Relaxed structures: WSi2N4 on ZrS3

In the stack, the two sheets are strained by up to about 3% to share a cell.

The stack (N48S30Si24W12Zr10), relaxed in r2SCAN+rVV10:
124
Lattice="8.8 0 0 2.9471 10.2743 0 0 0 30.1733" pbc="T T F"
S 1.195 0.12 6.977
S 2.386 1.805 6.97
S 7.066 2.173 6.978
S 8.252 3.861 6.971
S 4.132 4.23 6.978
S 5.321 5.916 6.97
S 10.005 6.284 6.976
S 2.393 7.972 6.972
S 7.072 8.339 6.98
S 8.26 10.026 6.971
Zr 9.126 1.994 8.558
Zr 6.195 4.048 8.558
Zr 3.265 6.103 8.558
Zr 9.135 8.158 8.558
Zr 6.204 10.213 8.559
S 4.728 1.993 9.472
S 1.794 4.05 9.471
S 7.663 6.104 9.476
S 4.735 8.158 9.473
S 10.603 10.213 9.472
S 1.791 0.969 10.443
S 7.661 3.023 10.445
S 4.732 5.077 10.445
S 10.603 7.13 10.444
S 7.669 9.187 10.444
Zr 6.192 0.967 11.36
Zr 3.264 3.025 11.355
Zr 9.132 5.077 11.36
Zr 6.199 7.133 11.361
Zr 3.269 9.187 11.356
S 8.262 0.791 12.924
S 4.125 1.15 12.928
S 5.32 2.834 12.948
S 1.211 3.202 12.938
S 2.391 4.896 12.94
S 8.261 6.953 12.944
S 4.14 7.32 12.946
S 5.323 9.011 12.937
S 7.076 5.263 12.95
S 10.017 9.379 12.953
N 1.778 1.02 16.233
N 4.714 1.019 16.246
N 7.642 1.02 16.244
N 3.248 3.587 16.233
N 6.183 3.588 16.246
N 9.113 3.59 16.24
N 1.784 6.158 16.237
N 4.72 6.155 16.239
N 7.651 6.157 16.246
N 3.255 8.727 16.232
N 6.19 8.723 16.243
N 9.12 8.725 16.245
Si 3.245 1.88 16.707
Si 6.179 1.881 16.714
Si 9.112 1.881 16.706
Si 4.716 4.448 16.708
Si 7.648 4.449 16.712
Si 1.782 4.45 16.707
Si 3.252 7.018 16.703
Si 6.186 7.017 16.713
Si 9.119 7.019 16.71
Si 4.722 9.587 16.705
Si 7.656 9.585 16.712
Si 10.588 9.586 16.709
N 3.244 1.887 18.446
N 9.112 1.887 18.446
N 1.782 4.456 18.445
N 4.714 4.455 18.447
N 3.252 7.025 18.444
N 6.185 7.024 18.45
N 9.119 7.024 18.449
N 4.721 9.593 18.445
N 10.589 9.592 18.447
N 6.179 1.887 18.451
N 7.649 4.456 18.45
N 7.655 9.593 18.45
W 0.309 0.177 19.687
W 3.242 0.177 19.688
W 6.176 0.177 19.689
W 1.779 2.746 19.687
W 4.712 2.746 19.688
W 7.647 2.746 19.689
W 3.249 5.315 19.687
W 6.182 5.314 19.689
W 9.116 5.314 19.688
W 4.719 7.883 19.687
W 7.653 7.883 19.69
W 10.587 7.883 19.687
N 3.245 1.888 20.929
N 6.179 1.888 20.93
N 9.113 1.888 20.929
N 1.783 4.456 20.928
N 4.715 4.456 20.929
N 7.649 4.457 20.93
N 3.252 7.025 20.928
N 6.185 7.025 20.93
N 9.119 7.025 20.929
N 4.722 9.594 20.928
N 7.655 9.594 20.93
N 10.59 9.593 20.929
Si 3.247 1.881 22.668
Si 6.18 1.882 22.668
Si 9.113 1.881 22.668
Si 1.783 4.45 22.667
Si 4.717 4.45 22.668
Si 7.65 4.45 22.668
Si 3.254 7.019 22.667
Si 6.187 7.019 22.668
Si 9.12 7.019 22.668
Si 4.724 9.587 22.667
Si 7.657 9.587 22.668
Si 10.59 9.587 22.668
N 1.779 1.021 23.14
N 4.712 1.021 23.14
N 7.646 1.021 23.14
N 3.249 3.589 23.14
N 6.183 3.59 23.14
N 9.116 3.589 23.14
N 1.786 6.158 23.14
N 4.719 6.158 23.14
N 7.653 6.158 23.14
N 3.256 8.726 23.14
N 6.189 8.726 23.14
N 9.123 8.727 23.14
